Relaxed structures from a DFT study of the Rh vacancy at the coherent twin boundary on (111) in Rh (Fm-3m)

They can include metastable forms and reference structures, such as a clean host or a free molecule. Learned potentials proposed many of the starting structures, and made any amorphous part.

A guest at one site (Rh191), relaxed in r2SCAN:
191
Lattice="8.0634 -4.6554 0 0 9.3109 0 0 0 35.1183" pbc="T T T"
Rh 4.031 -2.327 0.009
Rh 6.72 -2.328 0.009
Rh 2.688 0.001 0.007
Rh 5.378 -0.001 0.009
Rh 1.345 2.327 0.007
Rh 4.031 2.327 0.007
Rh 6.719 2.328 0.009
Rh 0 4.655 0.009
Rh 2.688 4.658 0.009
Rh 5.375 4.655 0.009
Rh 8.062 4.654 0.009
Rh 1.344 6.984 0.009
Rh 5.376 -3.104 2.204
Rh 1.343 -0.775 2.203
Rh 4.033 -0.775 2.203
Rh 6.724 -0.779 2.215
Rh 0 1.551 2.203
Rh 2.688 1.552 2.209
Rh 5.375 1.551 2.203
Rh 1.345 3.88 2.203
Rh 4.03 3.88 2.203
Rh 6.715 3.877 2.215
Rh 0 6.207 2.204
Rh 2.688 6.213 2.215
Rh 6.722 -3.877 4.404
Rh 2.688 -1.55 4.404
Rh 5.372 -1.551 4.404
Rh 1.346 0.777 4.404
Rh 4.029 0.777 4.404
Rh 6.717 0.779 4.404
Rh 0.001 3.103 4.404
Rh 2.688 3.101 4.404
Rh 5.374 3.103 4.404
Rh 1.343 5.428 4.404
Rh 4.033 5.428 4.404
Rh 0.004 7.759 4.404
Rh 6.724 -2.324 6.592
Rh 0.014 0.008 6.594
Rh 2.688 0.025 6.618
Rh 5.361 0.008 6.594
Rh 8.063 -0.006 6.592
Rh 1.366 2.315 6.618
Rh 4.01 2.315 6.618
Rh 6.715 2.331 6.592
Rh 2.688 4.639 6.594
Rh 5.377 4.65 6.592
Rh 1.349 6.985 6.592
Rh 4.026 6.985 6.592
Rh 5.376 -3.104 8.777
Rh 6.715 -0.773 8.777
Rh 1.361 -0.742 8.777
Rh 4.015 -0.742 8.777
Rh 0.037 1.55 8.777
Rh 5.338 1.55 8.777
Rh 1.365 3.848 8.777
Rh 4.011 3.848 8.777
Rh 6.724 3.882 8.777
Rh 0 6.207 8.777
Rh 2.688 6.202 8.777
Rh 2.688 0.025 10.937
Rh 1.366 2.315 10.937
Rh 4.01 2.315 10.937
Rh 6.724 -2.324 10.963
Rh 0.014 0.008 10.96
Rh 5.361 0.008 10.96
Rh 8.063 -0.006 10.963
Rh 6.715 2.331 10.963
Rh 2.688 4.639 10.96
Rh 5.377 4.65 10.963
Rh 1.349 6.985 10.963
Rh 4.026 6.985 10.963
Rh 6.722 -3.877 13.15
Rh 2.688 -1.55 13.151
Rh 5.372 -1.551 13.15
Rh 1.346 0.777 13.151
Rh 4.029 0.777 13.151
Rh 6.717 0.779 13.15
Rh 0.001 3.103 13.151
Rh 2.688 3.101 13.151
Rh 5.374 3.103 13.151
Rh 1.343 5.428 13.15
Rh 4.033 5.428 13.15
Rh 0.004 7.759 13.15
Rh 6.724 -0.779 15.34
Rh 2.688 1.552 15.346
Rh 6.715 3.877 15.34
Rh 2.688 6.213 15.34
Rh 5.376 -3.104 15.351
Rh 1.343 -0.775 15.352
Rh 4.033 -0.775 15.352
Rh 0 1.551 15.352
Rh 5.375 1.551 15.352
Rh 1.345 3.88 15.352
Rh 4.03 3.88 15.352
Rh 0 6.207 15.351
Rh 4.031 -2.327 17.546
Rh 6.72 -2.328 17.546
Rh 2.688 0.001 17.547
Rh 5.378 -0.001 17.546
Rh 1.345 2.327 17.547
Rh 4.031 2.327 17.547
Rh 6.719 2.328 17.546
Rh 0 4.655 17.546
Rh 2.688 4.658 17.546
Rh 5.375 4.655 17.546
Rh 8.062 4.654 17.546
Rh 1.344 6.984 17.546
Rh 6.719 -3.88 19.743
Rh 2.688 -1.552 19.744
Rh 5.376 -1.552 19.743
Rh 1.345 0.776 19.746
Rh 4.031 0.776 19.746
Rh 6.72 0.776 19.743
Rh 0 3.104 19.744
Rh 2.688 3.103 19.746
Rh 5.376 3.104 19.744
Rh 1.344 5.432 19.743
Rh 4.032 5.432 19.743
Rh 0 7.759 19.743
Rh 5.376 -3.104 21.943
Rh 1.344 -0.776 21.944
Rh 4.032 -0.776 21.944
Rh 6.719 -0.776 21.942
Rh 0 1.552 21.944
Rh 2.688 1.552 21.943
Rh 5.376 1.552 21.944
Rh 1.344 3.88 21.944
Rh 4.032 3.88 21.944
Rh 6.72 3.88 21.942
Rh 0 6.207 21.943
Rh 2.688 6.207 21.942
Rh 4.032 -2.328 24.133
Rh 6.719 -2.328 24.133
Rh 0 0 24.134
Rh 2.688 0 24.133
Rh 5.376 0 24.134
Rh 1.344 2.327 24.133
Rh 4.031 2.327 24.133
Rh 6.72 2.328 24.133
Rh 0 4.655 24.133
Rh 2.688 4.656 24.134
Rh 5.376 4.655 24.133
Rh 1.344 6.983 24.133
Rh 6.72 -3.879 26.336
Rh 2.688 -1.552 26.336
Rh 5.375 -1.552 26.336
Rh 1.344 0.776 26.336
Rh 4.032 0.776 26.336
Rh 6.72 0.777 26.336
Rh 0 3.104 26.336
Rh 2.688 3.104 26.336
Rh 5.376 3.104 26.336
Rh 1.343 5.431 26.336
Rh 4.032 5.431 26.336
Rh 0.001 7.759 26.336
Rh 4.032 -2.328 28.54
Rh 6.719 -2.328 28.54
Rh 0 0 28.539
Rh 2.688 0 28.54
Rh 5.376 0 28.539
Rh 1.344 2.327 28.54
Rh 4.031 2.327 28.54
Rh 6.72 2.328 28.54
Rh 0 4.655 28.54
Rh 2.688 4.656 28.539
Rh 5.376 4.655 28.54
Rh 1.344 6.983 28.54
Rh 5.376 -3.104 30.73
Rh 1.344 -0.776 30.729
Rh 4.032 -0.776 30.729
Rh 6.719 -0.776 30.731
Rh 0 1.552 30.729
Rh 2.688 1.552 30.73
Rh 5.376 1.552 30.729
Rh 1.344 3.88 30.729
Rh 4.032 3.88 30.729
Rh 6.72 3.88 30.731
Rh 0 6.207 30.73
Rh 2.688 6.207 30.731
Rh 6.719 -3.88 32.93
Rh 2.688 -1.552 32.929
Rh 5.376 -1.552 32.93
Rh 1.345 0.776 32.927
Rh 4.031 0.776 32.927
Rh 6.72 0.776 32.93
Rh 0 3.104 32.929
Rh 2.688 3.103 32.927
Rh 5.376 3.104 32.929
Rh 1.344 5.432 32.93
Rh 4.032 5.432 32.93
Rh 0 7.759 32.93

A guest at one site (Rh191), relaxed in r2SCAN:
191
Lattice="8.0634 -4.6554 0 0 9.3109 0 0 0 35.1183" pbc="T T T"
Rh 4.037 -2.331 0.019
Rh 6.72 -2.326 0.006
Rh 0 0 0.009
Rh 2.689 -0.002 0.006
Rh 5.376 0 0.007
Rh 1.343 2.329 0.006
Rh 4.027 2.325 0.019
Rh 6.718 2.328 0.006
Rh 0 4.661 0.019
Rh 2.688 4.655 0.007
Rh 5.375 4.654 0.006
Rh 1.346 6.983 0.006
Rh 5.379 -3.105 2.207
Rh 1.34 -0.774 2.204
Rh 4.028 -0.773 2.206
Rh 6.718 -0.781 2.206
Rh 0 1.548 2.204
Rh 2.685 1.55 2.207
Rh 5.38 1.553 2.206
Rh 1.345 3.875 2.206
Rh 4.035 3.883 2.206
Rh 6.723 3.882 2.204
Rh 0 6.211 2.207
Rh 2.683 6.209 2.206
Rh 6.738 -3.89 4.421
Rh 5.373 -1.555 4.402
Rh 2.677 -1.546 4.408
Rh 1.325 0.765 4.421
Rh 4.03 0.78 4.402
Rh 6.724 0.775 4.402
Rh 0 3.091 4.408
Rh 2.691 3.1 4.402
Rh 5.386 3.11 4.408
Rh 1.34 5.43 4.402
Rh 4.033 5.435 4.402
Rh 0 7.78 4.421
Rh 6.746 -2.374 6.581
Rh 4.031 -2.327 6.582
Rh 2.634 0 6.581
Rh 5.376 0 6.58
Rh 1.317 2.281 6.581
Rh 4.033 2.328 6.582
Rh 6.747 2.374 6.581
Rh 0 4.654 6.582
Rh 2.688 4.655 6.58
Rh 5.429 4.656 6.581
Rh 1.317 7.029 6.581
Rh 1.318 -0.761 8.741
Rh 0 1.522 8.741
Rh 6.745 3.894 8.741
Rh 5.381 -3.107 8.76
Rh 4.029 -0.781 8.77
Rh 6.726 -0.775 8.77
Rh 2.682 1.549 8.76
Rh 5.372 1.557 8.77
Rh 1.338 3.88 8.77
Rh 4.034 3.874 8.77
Rh 0 6.213 8.76
Rh 2.691 6.212 8.77
Rh 0 0 10.943
Rh 4.033 -2.328 10.968
Rh 6.722 -2.328 10.962
Rh 2.686 -0.002 10.962
Rh 5.376 0 10.967
Rh 1.342 2.327 10.962
Rh 4.031 2.327 10.968
Rh 6.719 2.33 10.962
Rh 0 4.657 10.968
Rh 2.688 4.655 10.967
Rh 5.377 4.654 10.962
Rh 1.345 6.985 10.962
Rh 6.721 -3.881 13.153
Rh 2.686 -1.551 13.156
Rh 5.378 -1.553 13.151
Rh 1.342 0.775 13.153
Rh 4.03 0.775 13.151
Rh 6.72 0.778 13.151
Rh 0 3.102 13.156
Rh 2.686 3.102 13.151
Rh 5.377 3.105 13.156
Rh 1.344 5.434 13.151
Rh 4.034 5.43 13.151
Rh 0 7.761 13.153
Rh 5.376 -3.104 15.35
Rh 1.344 -0.776 15.353
Rh 4.032 -0.776 15.351
Rh 6.72 -0.775 15.351
Rh 0 1.552 15.353
Rh 2.687 1.552 15.35
Rh 5.375 1.552 15.351
Rh 1.344 3.88 15.351
Rh 4.031 3.879 15.351
Rh 6.72 3.88 15.353
Rh 0 6.208 15.35
Rh 2.688 6.207 15.351
Rh 4.032 -2.328 17.548
Rh 0 0 17.55
Rh 5.376 0 17.548
Rh 4.031 2.327 17.548
Rh 0 4.656 17.548
Rh 2.688 4.655 17.548
Rh 6.72 -2.328 17.55
Rh 2.688 0 17.55
Rh 1.344 2.328 17.55
Rh 6.719 2.328 17.55
Rh 5.376 4.655 17.55
Rh 1.344 6.983 17.55
Rh 6.719 -3.879 19.747
Rh 2.688 -1.552 19.748
Rh 5.376 -1.552 19.747
Rh 1.344 0.776 19.747
Rh 4.032 0.776 19.747
Rh 6.719 0.776 19.747
Rh 0 3.103 19.748
Rh 2.688 3.104 19.747
Rh 5.376 3.104 19.748
Rh 1.344 5.431 19.747
Rh 4.032 5.431 19.747
Rh 0 7.759 19.747
Rh 5.376 -3.104 21.946
Rh 1.344 -0.776 21.946
Rh 4.032 -0.776 21.946
Rh 6.719 -0.776 21.946
Rh 0 1.552 21.946
Rh 2.688 1.552 21.946
Rh 5.376 1.552 21.946
Rh 1.344 3.879 21.946
Rh 4.032 3.88 21.946
Rh 6.719 3.879 21.946
Rh 0 6.207 21.946
Rh 2.688 6.207 21.946
Rh 4.032 -2.328 24.136
Rh 6.72 -2.328 24.136
Rh 0 0 24.135
Rh 2.688 0 24.136
Rh 5.376 0 24.136
Rh 1.344 2.328 24.136
Rh 4.032 2.328 24.136
Rh 6.72 2.328 24.136
Rh 0 4.655 24.136
Rh 2.688 4.655 24.136
Rh 5.376 4.655 24.136
Rh 1.344 6.983 24.136
Rh 6.719 -3.879 26.338
Rh 2.688 -1.552 26.338
Rh 5.376 -1.552 26.339
Rh 1.344 0.776 26.338
Rh 4.032 0.776 26.339
Rh 6.719 0.776 26.339
Rh 0 3.104 26.338
Rh 2.688 3.104 26.339
Rh 5.376 3.104 26.338
Rh 1.344 5.431 26.339
Rh 4.032 5.431 26.339
Rh 0 7.759 26.338
Rh 4.031 -2.328 28.543
Rh 6.719 -2.327 28.541
Rh 0 0 28.542
Rh 2.688 0 28.541
Rh 5.376 0 28.542
Rh 1.344 2.328 28.541
Rh 4.032 2.328 28.543
Rh 6.719 2.327 28.541
Rh 0 4.655 28.543
Rh 2.688 4.655 28.542
Rh 5.375 4.656 28.541
Rh 1.344 6.983 28.541
Rh 5.376 -3.104 30.732
Rh 1.344 -0.776 30.729
Rh 4.032 -0.776 30.732
Rh 6.72 -0.776 30.732
Rh 0 1.551 30.729
Rh 2.688 1.552 30.732
Rh 5.376 1.552 30.732
Rh 1.344 3.88 30.732
Rh 4.032 3.88 30.732
Rh 6.72 3.88 30.729
Rh 0 6.208 30.732
Rh 2.688 6.207 30.732
Rh 6.72 -3.88 32.93
Rh 2.689 -1.552 32.93
Rh 5.376 -1.552 32.931
Rh 1.343 0.776 32.93
Rh 4.031 0.776 32.931
Rh 6.72 0.776 32.931
Rh 0 3.105 32.93
Rh 2.688 3.103 32.931
Rh 5.375 3.103 32.93
Rh 1.344 5.432 32.931
Rh 4.032 5.432 32.931
Rh 0 7.76 32.93

A guest at one site (Rh191), relaxed in r2SCAN:
191
Lattice="8.0634 -4.6554 0 0 9.3109 0 0 0 35.1183" pbc="T T T"
Rh 6.723 -2.33 0.011
Rh 0.003 0.002 0.007
Rh 2.685 0.002 0.007
Rh 5.372 0.003 0.009
Rh 8.062 -0.004 0.009
Rh 1.344 2.324 0.007
Rh 4.028 2.325 0.011
Rh 6.724 2.329 0.009
Rh 2.689 4.651 0.009
Rh 5.379 4.659 0.009
Rh 1.344 6.988 0.011
Rh 4.027 6.984 0.009
Rh 5.377 -3.099 2.203
Rh 1.344 -0.754 2.224
Rh 4.021 -0.769 2.209
Rh 6.716 -0.78 2.203
Rh 0.019 1.541 2.224
Rh 2.669 1.541 2.224
Rh 5.374 1.556 2.203
Rh 1.344 3.867 2.209
Rh 4.035 3.876 2.203
Rh 6.731 3.886 2.209
Rh 0.005 6.206 2.203
Rh 2.683 6.206 2.203
Rh 6.768 -3.879 4.389
Rh 5.375 -1.552 4.39
Rh 2.664 -1.51 4.389
Rh 3.984 0.776 4.389
Rh 6.72 0.776 4.39
Rh 0.024 3.062 4.389
Rh 2.664 3.062 4.389
Rh 5.376 3.104 4.39
Rh 1.344 5.431 4.39
Rh 4.032 5.431 4.39
Rh 0.024 7.8 4.389
Rh 0.025 0.014 6.542
Rh 2.663 0.014 6.542
Rh 1.344 2.299 6.542
Rh 4.034 -2.323 6.567
Rh 6.73 -2.333 6.561
Rh 5.373 -0.004 6.567
Rh 4.022 2.322 6.561
Rh 6.717 2.333 6.567
Rh 0.005 4.655 6.567
Rh 2.682 4.655 6.567
Rh 5.379 4.651 6.567
Rh 1.344 6.995 6.561
Rh 5.377 -3.104 8.766
Rh 1.344 -0.774 8.769
Rh 4.022 -0.77 8.765
Rh 6.721 -0.777 8.766
Rh 0.001 1.551 8.769
Rh 2.687 1.551 8.769
Rh 5.374 1.551 8.766
Rh 1.344 3.868 8.765
Rh 4.03 3.878 8.766
Rh 6.73 3.885 8.765
Rh 0 6.209 8.766
Rh 2.687 6.209 8.766
Rh 4.033 -2.326 10.964
Rh 6.719 -2.327 10.969
Rh 0.001 0 10.969
Rh 2.687 0 10.969
Rh 5.374 -0.002 10.964
Rh 1.344 2.327 10.969
Rh 4.033 2.328 10.969
Rh 6.719 2.33 10.964
Rh 0.002 4.655 10.964
Rh 2.686 4.655 10.964
Rh 5.377 4.654 10.964
Rh 1.344 6.982 10.969
Rh 6.719 -3.879 13.157
Rh 2.688 -1.552 13.157
Rh 5.375 -1.551 13.155
Rh 1.344 0.776 13.158
Rh 4.032 0.776 13.157
Rh 6.72 0.776 13.155
Rh 0 3.104 13.157
Rh 2.688 3.104 13.157
Rh 5.376 3.104 13.155
Rh 1.344 5.431 13.155
Rh 4.032 5.431 13.155
Rh 0 7.759 13.157
Rh 5.376 -3.103 15.355
Rh 1.344 -0.776 15.356
Rh 4.032 -0.776 15.355
Rh 6.719 -0.776 15.355
Rh 0 1.552 15.356
Rh 2.688 1.552 15.356
Rh 5.375 1.552 15.355
Rh 1.344 3.88 15.355
Rh 4.032 3.879 15.355
Rh 6.719 3.879 15.355
Rh 0 6.207 15.355
Rh 2.688 6.207 15.355
Rh 4.032 -2.328 17.553
Rh 6.719 -2.328 17.552
Rh 0 0 17.553
Rh 2.688 0 17.553
Rh 5.376 0 17.553
Rh 1.344 2.328 17.553
Rh 4.032 2.328 17.552
Rh 6.72 2.328 17.553
Rh 0 4.655 17.553
Rh 2.688 4.655 17.553
Rh 5.376 4.655 17.553
Rh 1.344 6.983 17.552
Rh 6.719 -3.879 19.75
Rh 2.688 -1.552 19.75
Rh 4.032 0.776 19.75
Rh 0 3.104 19.75
Rh 2.688 3.104 19.75
Rh 0 7.759 19.75
Rh 5.375 -1.552 19.75
Rh 1.344 0.776 19.751
Rh 6.72 0.776 19.75
Rh 5.376 3.104 19.75
Rh 1.344 5.431 19.75
Rh 4.032 5.431 19.75
Rh 5.376 -3.104 21.949
Rh 1.344 -0.776 21.949
Rh 4.032 -0.776 21.949
Rh 6.72 -0.776 21.949
Rh 0 1.552 21.949
Rh 2.688 1.552 21.949
Rh 5.376 1.552 21.949
Rh 1.344 3.88 21.949
Rh 4.032 3.879 21.949
Rh 6.72 3.88 21.949
Rh 0 6.207 21.949
Rh 2.688 6.207 21.949
Rh 4.032 -2.328 24.139
Rh 6.719 -2.328 24.138
Rh 0 0 24.138
Rh 2.688 0 24.138
Rh 5.376 0 24.139
Rh 1.344 2.328 24.138
Rh 4.032 2.328 24.138
Rh 6.719 2.328 24.139
Rh 0 4.656 24.139
Rh 2.688 4.656 24.139
Rh 5.376 4.655 24.139
Rh 1.344 6.983 24.138
Rh 6.719 -3.879 26.34
Rh 2.688 -1.552 26.34
Rh 5.375 -1.552 26.342
Rh 1.344 0.776 26.341
Rh 4.032 0.776 26.34
Rh 6.72 0.776 26.341
Rh 0 3.104 26.34
Rh 2.688 3.104 26.34
Rh 5.376 3.104 26.342
Rh 1.344 5.431 26.342
Rh 4.032 5.431 26.341
Rh 0 7.759 26.34
Rh 4.032 -2.328 28.545
Rh 6.72 -2.328 28.544
Rh 0 0 28.541
Rh 2.687 0 28.541
Rh 5.376 0 28.545
Rh 1.344 2.327 28.541
Rh 4.032 2.328 28.544
Rh 6.719 2.328 28.545
Rh 0 4.656 28.545
Rh 2.688 4.656 28.545
Rh 5.375 4.655 28.545
Rh 1.344 6.983 28.544
Rh 5.376 -3.103 30.734
Rh 1.344 -0.775 30.732
Rh 4.032 -0.776 30.733
Rh 6.72 -0.777 30.734
Rh 0.001 1.551 30.732
Rh 2.687 1.551 30.732
Rh 5.375 1.552 30.734
Rh 1.344 3.88 30.733
Rh 4.032 3.879 30.734
Rh 6.719 3.879 30.733
Rh 0 6.208 30.734
Rh 2.687 6.208 30.734
Rh 2.689 -1.552 32.928
Rh 5.381 -1.555 32.94
Rh 1.344 0.776 32.932
Rh 4.032 0.774 32.928
Rh 6.72 0.776 32.929
Rh 0.001 3.105 32.928
Rh 2.687 3.105 32.928
Rh 5.371 3.101 32.94
Rh 8.062 3.104 32.928
Rh 1.344 5.437 32.94
Rh 4.032 5.431 32.929
Rh 6.719 5.43 32.928

A guest at one site (Rh191), relaxed in r2SCAN:
191
Lattice="8.0634 -4.6554 0 0 9.3109 0 0 0 35.1183" pbc="T T T"
Rh 6.721 -2.323 0.007
Rh 0.011 0.006 0.014
Rh 2.688 0.022 0.03
Rh 5.365 0.006 0.014
Rh 8.061 -0.004 0.007
Rh 1.363 2.316 0.03
Rh 4.012 2.316 0.03
Rh 6.718 2.332 0.007
Rh 2.688 4.643 0.014
Rh 5.379 4.652 0.007
Rh 1.349 6.983 0.007
Rh 4.027 6.983 0.007
Rh 5.376 -3.104 2.193
Rh 6.72 -0.776 2.193
Rh 1.368 -0.734 2.193
Rh 4.008 -0.734 2.193
Rh 0.048 1.552 2.193
Rh 5.328 1.552 2.193
Rh 1.368 3.838 2.193
Rh 4.008 3.838 2.193
Rh 6.719 3.879 2.193
Rh 0 6.207 2.193
Rh 2.688 6.207 2.193
Rh 2.688 -1.539 4.373
Rh 5.378 -1.548 4.38
Rh 1.362 0.786 4.358
Rh 4.014 0.786 4.358
Rh 6.718 0.772 4.38
Rh 0.011 3.097 4.373
Rh 2.688 3.083 4.358
Rh 5.365 3.097 4.373
Rh 8.061 3.107 4.38
Rh 1.348 5.432 4.38
Rh 4.027 5.432 4.38
Rh 6.721 5.427 4.38
Rh 4.033 -2.323 6.566
Rh 6.723 -2.331 6.566
Rh 0.003 0.002 6.564
Rh 2.688 0.005 6.566
Rh 5.373 0.002 6.564
Rh 1.348 2.325 6.566
Rh 4.028 2.325 6.566
Rh 6.716 2.324 6.566
Rh 0.005 4.654 6.566
Rh 2.688 4.652 6.564
Rh 5.371 4.654 6.566
Rh 1.343 6.988 6.566
Rh 5.376 -3.104 8.77
Rh 1.346 -0.776 8.77
Rh 4.03 -0.776 8.77
Rh 6.714 -0.773 8.758
Rh 0.001 1.553 8.77
Rh 2.688 1.552 8.765
Rh 5.375 1.553 8.77
Rh 1.343 3.878 8.77
Rh 4.033 3.878 8.77
Rh 6.725 3.883 8.758
Rh 0 6.207 8.77
Rh 2.688 6.2 8.758
Rh 6.719 -2.326 10.969
Rh 0.001 0 10.969
Rh 2.688 0 10.97
Rh 5.375 0 10.969
Rh 8.062 0 10.969
Rh 1.344 2.328 10.97
Rh 4.032 2.328 10.97
Rh 6.72 2.329 10.969
Rh 2.688 4.655 10.969
Rh 5.377 4.655 10.969
Rh 1.345 6.982 10.969
Rh 4.031 6.982 10.969
Rh 6.719 -3.88 13.159
Rh 2.688 -1.552 13.158
Rh 5.376 -1.552 13.159
Rh 1.344 0.776 13.16
Rh 4.032 0.776 13.16
Rh 6.72 0.776 13.159
Rh 0 3.104 13.158
Rh 2.688 3.104 13.16
Rh 5.376 3.104 13.158
Rh 1.344 5.431 13.159
Rh 4.032 5.431 13.159
Rh 0 7.759 13.159
Rh 5.376 -3.104 15.359
Rh 1.344 -0.776 15.358
Rh 4.032 -0.776 15.358
Rh 6.719 -0.776 15.356
Rh 0 1.552 15.358
Rh 2.688 1.552 15.357
Rh 5.376 1.552 15.358
Rh 1.344 3.879 15.358
Rh 4.032 3.879 15.358
Rh 6.72 3.88 15.356
Rh 0 6.207 15.359
Rh 2.688 6.207 15.356
Rh 4.032 -2.328 17.555
Rh 6.72 -2.328 17.555
Rh 0 0 17.555
Rh 2.688 0 17.555
Rh 5.376 0 17.555
Rh 1.344 2.328 17.555
Rh 4.032 2.328 17.555
Rh 6.719 2.328 17.555
Rh 0 4.655 17.555
Rh 2.688 4.656 17.555
Rh 5.376 4.655 17.555
Rh 1.344 6.983 17.555
Rh 6.72 -3.88 19.752
Rh 2.688 -1.552 19.752
Rh 5.376 -1.552 19.752
Rh 1.344 0.776 19.752
Rh 4.032 0.776 19.752
Rh 6.719 0.776 19.752
Rh 0 3.104 19.752
Rh 2.688 3.104 19.752
Rh 5.376 3.104 19.752
Rh 1.344 5.431 19.752
Rh 4.032 5.431 19.752
Rh 0 7.759 19.752
Rh 5.376 -3.104 21.951
Rh 1.344 -0.776 21.951
Rh 4.032 -0.776 21.951
Rh 6.719 -0.776 21.951
Rh 0 1.552 21.951
Rh 2.688 1.552 21.95
Rh 5.376 1.552 21.951
Rh 1.344 3.88 21.951
Rh 4.032 3.88 21.951
Rh 6.72 3.88 21.951
Rh 0 6.207 21.951
Rh 2.688 6.207 21.951
Rh 4.032 -2.328 24.141
Rh 6.719 -2.328 24.141
Rh 0 0 24.14
Rh 2.688 0 24.14
Rh 5.376 0 24.14
Rh 1.344 2.328 24.14
Rh 4.032 2.328 24.14
Rh 6.72 2.328 24.141
Rh 0 4.656 24.141
Rh 2.688 4.656 24.14
Rh 5.376 4.656 24.141
Rh 1.344 6.983 24.141
Rh 6.719 -3.879 26.344
Rh 2.688 -1.552 26.344
Rh 5.375 -1.552 26.344
Rh 1.344 0.776 26.34
Rh 4.032 0.776 26.34
Rh 6.72 0.776 26.344
Rh 0 3.103 26.344
Rh 2.688 3.104 26.34
Rh 5.375 3.103 26.344
Rh 1.344 5.431 26.344
Rh 4.032 5.431 26.344
Rh 0 7.759 26.344
Rh 4.031 -2.327 28.546
Rh 6.72 -2.328 28.546
Rh 2.688 0.001 28.545
Rh 5.377 -0.001 28.545
Rh 1.345 2.327 28.545
Rh 4.031 2.327 28.545
Rh 6.719 2.328 28.546
Rh 0 4.655 28.546
Rh 2.688 4.657 28.545
Rh 5.375 4.655 28.546
Rh 8.062 4.654 28.545
Rh 1.344 6.984 28.546
Rh 5.376 -3.104 30.732
Rh 1.342 -0.776 30.732
Rh 4.033 -0.776 30.732
Rh 6.725 -0.779 30.743
Rh -0.001 1.55 30.732
Rh 2.688 1.552 30.735
Rh 5.376 1.55 30.732
Rh 1.345 3.881 30.732
Rh 4.031 3.881 30.732
Rh 6.714 3.877 30.743
Rh 0 6.207 30.732
Rh 2.688 6.213 30.743
Rh 6.723 -3.876 32.932
Rh 5.371 -1.551 32.932
Rh 2.688 -1.547 32.934
Rh 1.347 0.778 32.93
Rh 4.029 0.778 32.93
Rh 6.716 0.779 32.932
Rh 0.004 3.101 32.934
Rh 2.688 3.1 32.93
Rh 5.372 3.101 32.934
Rh 1.343 5.427 32.932
Rh 4.033 5.427 32.932
Rh 0.005 7.76 32.932
